Relaxed structures: Pm-3m NbIr3(110) on R-3m GaGeTe(0001)

4 cells of NbIr3(110) on 6 of GaGeTe(0001), with [001] along [1-210]; the film is strained by +4.3% and −4.2% in the plane and −0.4% along its normal. The learned potential PET-MAD placed the film on the substrate, for up to three pairs of terminations. DFT then relaxed up to 6 Å on each side of the interface, with the rest of the substrate held and the rest of the film rigid, and the same atoms of each slab alone.

The interface (24 Ga, 24 Ge, 60 Ir, 20 Nb and 24 Te atoms), relaxed in r2SCAN+rVV10:
152
Lattice="4.0539 0 0 0 21.0645 0 0 0 48" pbc="T T F"
Te 0.008 0.002 6.801
Te 2.035 3.513 6.801
Te 0.008 7.024 6.801
Te 2.035 10.535 6.801
Te 0.008 14.045 6.801
Te 2.035 17.556 6.801
Ga 2.033 1.173 8.057
Ga 0.006 4.684 8.057
Ga 2.033 8.194 8.057
Ga 0.006 11.705 8.057
Ga 2.033 15.216 8.057
Ga 0.006 18.727 8.057
Ge 2.028 1.17 10.48
Ge 0.001 4.681 10.48
Ge 2.028 8.192 10.48
Ge 0.001 11.702 10.48
Ge 2.028 15.213 10.48
Ge 0.001 18.724 10.48
Ge 0 2.341 11.293
Ge 2.027 5.851 11.293
Ge 0 9.362 11.293
Ge 2.027 12.873 11.293
Ge 0 16.384 11.293
Ge 2.027 19.894 11.293
Ga 0 2.341 13.717
Ga 2.027 5.851 13.717
Ga 0 9.362 13.717
Ga 2.027 12.873 13.717
Ga 0 16.384 13.717
Ga 2.027 19.894 13.717
Te 0 0 14.977
Te 2.027 3.511 14.977
Te 0 7.021 14.977
Te 2.027 10.532 14.977
Te 0 14.043 14.977
Te 2.027 17.554 14.977
Te 0 2.341 18.543
Te 2.027 5.851 18.543
Te 0 9.362 18.543
Te 2.027 12.873 18.543
Te 0 16.384 18.543
Te 2.027 19.894 18.543
Ga 0 0 19.803
Ga 2.027 3.511 19.803
Ga 0 7.021 19.803
Ga 2.027 10.532 19.803
Ga 0 14.043 19.803
Ga 2.027 17.554 19.803
Ge 0 0 22.227
Ge 2.027 3.511 22.227
Ge 0 7.021 22.227
Ge 2.027 10.532 22.227
Ge 0 14.043 22.227
Ge 2.027 17.554 22.227
Ge 2.018 1.172 23.015
Ge 0.013 4.689 23.046
Ge 2.019 8.187 23.023
Ge 0.009 11.704 23.015
Ge 2.014 15.222 23.046
Ge 0.008 18.719 23.023
Ga 1.995 1.166 25.45
Ga 0.033 11.695 25.45
Ga 0.046 4.759 25.513
Ga 2.038 8.118 25.481
Ga 1.978 15.293 25.514
Ga 4.047 18.648 25.481
Te 4.004 2.351 26.734
Te 4.018 9.374 26.746
Te 2.077 12.883 26.73
Te 2.066 19.907 26.741
Te 2.135 5.819 26.981
Te 3.943 16.352 26.985
Ir 3.116 1.831 29.148
Ir 3.009 4.435 29.136
Ir 3.078 7.115 29.134
Ir 2.95 12.364 29.148
Ir 3.059 14.967 29.136
Ir 2.989 17.647 29.134
Ir 3.112 9.725 29.159
Ir 2.954 20.258 29.159
Nb 1.006 0.507 30.333
Nb 1.011 5.777 30.295
Nb 1.006 11.04 30.333
Nb 1.002 16.309 30.294
Ir 0.998 3.149 30.473
Ir 1.004 8.403 30.481
Ir 1.015 13.682 30.474
Ir 1.009 18.935 30.481
Ir 3.019 1.821 31.815
Ir 3.032 4.457 31.824
Ir 3.022 7.092 31.824
Ir 3.021 9.729 31.823
Ir 3.047 12.354 31.815
Ir 3.035 14.99 31.824
Ir 3.045 17.625 31.825
Ir 3.046 20.261 31.823
Nb 1.004 3.144 33.114
Nb 1.008 8.407 33.117
Nb 1.009 13.676 33.114
Nb 1.005 18.939 33.117
Ir 1.005 0.509 33.166
Ir 1.005 5.775 33.167
Ir 1.008 11.042 33.165
Ir 1.008 16.308 33.167
Ir 3.033 1.825 34.524
Ir 3.034 4.459 34.52
Ir 3.033 7.091 34.524
Ir 3.034 9.725 34.52
Ir 3.033 12.357 34.524
Ir 3.034 14.991 34.52
Ir 3.033 17.623 34.524
Ir 3.034 20.257 34.52
Nb 1.006 0.507 35.891
Ir 1.007 3.141 35.891
Nb 1.006 5.774 35.891
Ir 1.007 8.408 35.891
Nb 1.006 11.04 35.891
Ir 1.007 13.674 35.891
Nb 1.006 16.306 35.891
Ir 1.007 18.94 35.891
Ir 3.034 1.82 37.255
Ir 3.033 4.46 37.258
Ir 3.034 7.086 37.255
Ir 3.033 9.726 37.258
Ir 3.034 12.352 37.255
Ir 3.033 14.992 37.258
Ir 3.034 17.618 37.255
Ir 3.033 20.259 37.258
Ir 1.004 0.506 38.645
Nb 1.006 3.141 38.605
Ir 1.004 5.772 38.645
Nb 1.006 8.407 38.605
Ir 1.004 11.038 38.645
Nb 1.006 13.673 38.605
Ir 1.004 16.305 38.645
Nb 1.006 18.939 38.605
Ir 3.032 1.823 40.081
Ir 3.032 4.455 40.079
Ir 3.032 7.089 40.081
Ir 3.032 9.722 40.079
Ir 3.032 12.355 40.081
Ir 3.032 14.988 40.079
Ir 3.032 17.621 40.081
Ir 3.032 20.254 40.079
Nb 1.008 0.51 41.23
Ir 1.005 3.137 41.188
Nb 1.008 5.776 41.23
Ir 1.005 8.403 41.188
Nb 1.008 11.042 41.23
Ir 1.005 13.669 41.188
Nb 1.008 16.308 41.23
Ir 1.005 18.936 41.188

The strained slab of Pm-3m NbIr3(110) alone (60 Ir and 20 Nb atoms), relaxed in r2SCAN+rVV10:
80
Lattice="4.0539 0 0 0 21.0645 0 0 0 25.6" pbc="T T F"
Ir 3.032 1.812 6.779
Ir 3.034 4.478 6.779
Ir 3.033 7.078 6.779
Ir 3.034 9.744 6.778
Ir 3.032 12.344 6.779
Ir 3.034 15.01 6.778
Ir 3.033 17.61 6.779
Ir 3.034 20.276 6.778
Nb 1.006 0.512 7.933
Nb 1.006 5.778 7.934
Nb 1.006 11.044 7.934
Nb 1.006 16.31 7.934
Ir 1.006 3.145 8.055
Ir 1.006 8.411 8.054
Ir 1.006 13.677 8.054
Ir 1.006 18.943 8.055
Ir 3.033 1.831 9.407
Ir 3.033 4.459 9.406
Ir 3.033 7.097 9.407
Ir 3.033 9.725 9.406
Ir 3.033 12.363 9.407
Ir 3.033 14.991 9.406
Ir 3.033 17.629 9.407
Ir 3.032 20.257 9.406
Nb 1.006 3.145 10.734
Nb 1.006 8.411 10.734
Nb 1.006 13.677 10.734
Nb 1.006 18.943 10.734
Ir 1.006 0.511 10.761
Ir 1.006 5.778 10.761
Ir 1.006 11.044 10.761
Ir 1.006 16.31 10.761
Ir 3.032 1.827 12.111
Ir 3.033 4.461 12.107
Ir 3.032 7.093 12.111
Ir 3.033 9.727 12.107
Ir 3.032 12.36 12.111
Ir 3.033 14.993 12.107
Ir 3.032 17.626 12.111
Ir 3.033 20.259 12.107
Nb 1.006 0.51 13.478
Ir 1.006 3.144 13.478
Nb 1.006 5.776 13.478
Ir 1.006 8.41 13.478
Nb 1.006 11.042 13.478
Ir 1.006 13.676 13.478
Nb 1.006 16.308 13.478
Ir 1.006 18.942 13.478
Ir 3.034 1.822 14.842
Ir 3.033 4.463 14.845
Ir 3.034 7.088 14.842
Ir 3.033 9.729 14.845
Ir 3.034 12.355 14.842
Ir 3.033 14.995 14.845
Ir 3.034 17.621 14.842
Ir 3.033 20.261 14.845
Ir 1.004 0.509 16.232
Nb 1.006 3.143 16.192
Ir 1.004 5.775 16.232
Nb 1.006 8.409 16.192
Ir 1.004 11.041 16.232
Nb 1.006 13.675 16.192
Ir 1.004 16.307 16.232
Nb 1.006 18.942 16.192
Ir 3.031 1.825 17.668
Ir 3.031 4.458 17.666
Ir 3.031 7.092 17.668
Ir 3.031 9.724 17.666
Ir 3.031 12.358 17.668
Ir 3.031 14.99 17.666
Ir 3.031 17.624 17.668
Ir 3.031 20.256 17.666
Nb 1.007 0.512 18.818
Ir 1.005 3.14 18.775
Nb 1.007 5.779 18.818
Ir 1.005 8.406 18.775
Nb 1.007 11.045 18.818
Ir 1.005 13.672 18.775
Nb 1.007 16.311 18.818
Ir 1.005 18.938 18.775

The interface (24 Ga, 24 Ge, 60 Ir, 20 Nb and 24 Te atoms), relaxed in r2SCAN+rVV10:
152
Lattice="4.0539 0 0 0 21.0645 0 0 0 48" pbc="T T F"
Te 0.008 0.002 6.734
Te 2.035 3.513 6.734
Te 0.008 7.024 6.734
Te 2.035 10.535 6.734
Te 0.008 14.045 6.734
Te 2.035 17.556 6.734
Ga 2.033 1.173 7.991
Ga 0.006 4.684 7.991
Ga 2.033 8.194 7.991
Ga 0.006 11.705 7.991
Ga 2.033 15.216 7.991
Ga 0.006 18.727 7.991
Ge 2.028 1.17 10.414
Ge 0.001 4.681 10.414
Ge 2.028 8.192 10.414
Ge 0.001 11.702 10.414
Ge 2.028 15.213 10.414
Ge 0.001 18.724 10.414
Ge 0 2.341 11.226
Ge 2.027 5.851 11.226
Ge 0 9.362 11.226
Ge 2.027 12.873 11.226
Ge 0 16.384 11.226
Ge 2.027 19.894 11.226
Ga 0 2.341 13.65
Ga 2.027 5.851 13.65
Ga 0 9.362 13.65
Ga 2.027 12.873 13.65
Ga 0 16.384 13.65
Ga 2.027 19.894 13.65
Te 0 0 14.91
Te 2.027 3.511 14.91
Te 0 7.021 14.91
Te 2.027 10.532 14.91
Te 0 14.043 14.91
Te 2.027 17.554 14.91
Te 0 2.341 18.476
Te 2.027 5.851 18.476
Te 0 9.362 18.476
Te 2.027 12.873 18.476
Te 0 16.384 18.476
Te 2.027 19.894 18.476
Ga 0 0 19.736
Ga 2.027 3.511 19.736
Ga 0 7.021 19.736
Ga 2.027 10.532 19.736
Ga 0 14.043 19.736
Ga 2.027 17.554 19.736
Ge 0 0 22.16
Ge 2.027 3.511 22.16
Ge 0 7.021 22.16
Ge 2.027 10.532 22.16
Ge 0 14.043 22.16
Ge 2.027 17.554 22.16
Ge 0.001 4.682 22.933
Ge 4.037 18.733 22.943
Ge 2.037 1.164 22.977
Ge 2.045 8.205 22.956
Ge 4.043 11.689 22.998
Ge 2.035 15.206 22.981
Ga 0.074 4.699 25.37
Ga 2.227 8.354 25.392
Ga 0.324 12.403 25.373
Ga 1.823 14.634 25.382
Ga 3.914 18.666 25.38
Ga 1.993 1.101 25.451
Te 3.956 16.243 26.45
Te 2.094 5.948 26.619
Te 0.249 9.5 26.678
Te 0.024 2.366 26.751
Te 1.82 19.776 26.802
Te 2.7 12.911 27.715
Ir 0.717 3.277 29.238
Nb 0.732 5.884 29.225
Ir 0.693 8.497 29.219
Nb 0.715 11.104 29.207
Ir 0.675 13.816 29.212
Nb 0.664 16.45 29.203
Ir 0.692 19.088 29.225
Nb 0.695 0.645 29.266
Ir 2.735 1.939 30.443
Ir 2.714 9.851 30.431
Ir 2.755 17.734 30.37
Ir 2.705 4.578 30.454
Ir 2.694 7.215 30.469
Ir 2.699 12.483 30.534
Ir 2.713 15.125 30.491
Ir 2.735 20.381 30.465
Ir 0.69 11.157 31.847
Ir 0.7 0.631 31.871
Nb 0.685 3.272 31.87
Ir 0.687 5.894 31.88
Nb 0.686 8.518 31.857
Nb 0.689 13.808 31.873
Ir 0.695 16.438 31.888
Nb 0.704 19.056 31.865
Ir 2.718 1.945 33.239
Ir 2.723 4.578 33.232
Ir 2.719 7.215 33.228
Ir 2.719 9.846 33.234
Ir 2.719 12.48 33.24
Ir 2.717 15.119 33.241
Ir 2.719 17.747 33.227
Ir 2.723 20.375 33.233
Nb 0.692 0.629 34.606
Ir 0.692 3.263 34.607
Nb 0.692 5.895 34.606
Ir 0.692 8.529 34.607
Nb 0.692 11.161 34.606
Ir 0.692 13.795 34.607
Nb 0.692 16.427 34.606
Ir 0.692 19.061 34.607
Ir 2.719 1.947 35.973
Ir 2.719 4.579 35.977
Ir 2.719 7.213 35.973
Ir 2.719 9.845 35.977
Ir 2.719 12.479 35.973
Ir 2.719 15.111 35.977
Ir 2.719 17.745 35.973
Ir 2.719 20.378 35.977
Ir 0.692 0.631 37.338
Ir 0.692 5.897 37.338
Ir 0.692 11.163 37.338
Ir 0.692 16.429 37.338
Nb 0.693 3.263 37.364
Nb 0.693 8.529 37.364
Nb 0.693 13.795 37.364
Nb 0.693 19.061 37.364
Ir 2.719 1.944 38.689
Ir 2.716 4.581 38.687
Ir 2.719 7.21 38.689
Ir 2.716 9.847 38.687
Ir 2.719 12.476 38.689
Ir 2.716 15.113 38.687
Ir 2.719 17.742 38.689
Ir 2.716 20.379 38.687
Ir 0.693 3.265 40.034
Ir 0.693 8.531 40.034
Ir 0.693 13.798 40.034
Ir 0.693 19.064 40.034
Nb 0.695 0.632 40.149
Nb 0.695 5.898 40.149
Nb 0.695 11.164 40.149
Nb 0.695 16.43 40.149
Ir 2.72 1.931 41.299
Ir 2.724 4.599 41.298
Ir 2.72 7.197 41.299
Ir 2.724 9.865 41.298
Ir 2.72 12.463 41.299
Ir 2.724 15.131 41.298
Ir 2.72 17.729 41.299
Ir 2.724 20.398 41.298

The strained slab of Pm-3m NbIr3(110) alone (60 Ir and 20 Nb atoms), relaxed in r2SCAN+rVV10:
80
Lattice="4.0539 0 0 0 21.0645 0 0 0 25.6" pbc="T T F"
Nb 0.708 0.617 6.809
Ir 0.708 3.249 6.812
Nb 0.708 5.883 6.809
Ir 0.707 8.516 6.812
Nb 0.708 11.149 6.809
Ir 0.707 13.782 6.812
Nb 0.708 16.415 6.809
Ir 0.708 19.048 6.812
Ir 2.735 1.93 7.907
Ir 2.735 4.568 7.91
Ir 2.734 7.196 7.907
Ir 2.735 9.835 7.91
Ir 2.735 12.462 7.908
Ir 2.735 15.101 7.91
Ir 2.735 17.729 7.907
Ir 2.735 20.367 7.91
Ir 0.708 0.616 9.372
Nb 0.708 3.25 9.406
Ir 0.708 5.883 9.372
Nb 0.708 8.516 9.406
Ir 0.708 11.149 9.372
Nb 0.708 13.782 9.406
Ir 0.708 16.415 9.372
Nb 0.708 19.048 9.406
Ir 2.735 1.931 10.749
Ir 2.735 4.568 10.749
Ir 2.735 7.197 10.749
Ir 2.735 9.834 10.749
Ir 2.735 12.463 10.749
Ir 2.735 15.1 10.749
Ir 2.735 17.73 10.749
Ir 2.735 20.366 10.749
Nb 0.708 0.616 12.126
Ir 0.708 3.25 12.126
Nb 0.708 5.882 12.126
Ir 0.708 8.516 12.126
Nb 0.708 11.148 12.126
Ir 0.708 13.782 12.126
Nb 0.708 16.414 12.126
Ir 0.708 19.048 12.126
Ir 2.735 1.934 13.492
Ir 2.734 4.566 13.496
Ir 2.735 7.2 13.492
Ir 2.734 9.832 13.496
Ir 2.735 12.466 13.492
Ir 2.734 15.098 13.496
Ir 2.735 17.732 13.492
Ir 2.734 20.365 13.496
Ir 0.708 0.618 14.857
Nb 0.709 3.25 14.883
Ir 0.708 5.884 14.857
Nb 0.709 8.516 14.883
Ir 0.708 11.15 14.857
Nb 0.709 13.782 14.883
Ir 0.708 16.416 14.857
Nb 0.709 19.048 14.883
Ir 2.735 1.931 16.209
Ir 2.732 4.568 16.206
Ir 2.735 7.197 16.209
Ir 2.732 9.834 16.206
Ir 2.735 12.463 16.209
Ir 2.732 15.1 16.206
Ir 2.735 17.729 16.209
Ir 2.732 20.366 16.206
Ir 0.709 3.252 17.553
Ir 0.709 8.518 17.553
Ir 0.709 13.784 17.553
Ir 0.709 19.051 17.553
Nb 0.71 0.619 17.668
Nb 0.71 5.885 17.668
Nb 0.71 11.151 17.668
Nb 0.71 16.417 17.668
Ir 2.736 1.918 18.819
Ir 2.74 4.586 18.817
Ir 2.736 7.184 18.819
Ir 2.74 9.852 18.817
Ir 2.736 12.45 18.819
Ir 2.74 15.118 18.817
Ir 2.736 17.716 18.819
Ir 2.74 20.384 18.817
